Relaxed point defects in GaSbZn4Se8 (P-4)

Each is one defect in a periodic cell, named by the atoms that it adds and removes. Nearby atoms may have rearranged, and its site needn't be the most stable one. Unless it was free, the lattice is the bulk crystal's, which may come from another functional.

One interstitial Ag atom (AgGa4Sb4Se32Zn16), relaxed in r2SCAN+rVV10 with the lattice free:
57
Lattice="11.1601 0.0096 0 0.0096 11.1441 0 -16.7257 16.7017 11.137" pbc="T T T"
Ga -0.01 5.493 0.025
Ga 11.104 11.189 0.025
Zn 2.851 8.287 0.071
Zn 8.243 8.395 0.071
Se 4.063 4.297 1.437
Se 1.435 6.804 1.439
Se -1.5 9.868 1.439
Se 7.031 12.385 1.437
Se -1.513 4.272 1.452
Se 6.997 6.791 1.471
Se 4.097 9.89 1.471
Se 1.448 12.4 1.452
Zn -0.033 8.336 2.545
Zn 5.552 13.913 2.523
Zn 5.547 8.341 2.552
Zn -0.028 13.908 2.563
Se 4.077 6.855 3.946
Se -4.143 9.817 3.946
Se 4.11 12.392 3.94
Se -4.166 15.425 3.94
Se -1.472 6.827 3.984
Se 1.406 9.845 3.984
Se -1.445 12.385 3.966
Se 1.389 15.431 3.966
Zn -5.667 11.04 5.436
Zn -5.549 16.767 5.436
Sb -2.796 8.347 5.542
Sb 2.73 8.325 5.542
Zn -0.034 11.12 5.537
Sb -2.779 13.928 5.509
Sb 2.723 13.888 5.509
Zn -0.022 16.696 5.537
Se -4.169 12.283 6.953
Se -7.048 15.523 6.953
Se -9.95 12.53 7.115
Se -1.267 15.277 7.115
Se -4.322 18.131 7.074
Se -9.963 18.152 7.104
Se -6.885 20.82 7.074
Se -1.244 20.799 7.104
Ag -5.608 13.903 8.334
Zn -2.736 16.77 8.474
Zn -8.47 22.18 8.474
Zn -8.491 16.78 8.635
Zn -2.716 22.171 8.635
Se -9.948 15.22 9.682
Se -12.421 18.199 9.677
Se -6.863 18.179 9.664
Se -9.945 20.742 9.677
Se -4.344 20.772 9.664
Se -12.419 23.721 9.682
Se -4.134 15.361 9.834
Se -7.073 23.59 9.834
Ga -11.196 16.706 11.13
Zn -13.971 19.465 11.134
Zn -8.396 19.476 11.134
Ga -11.171 22.235 11.13
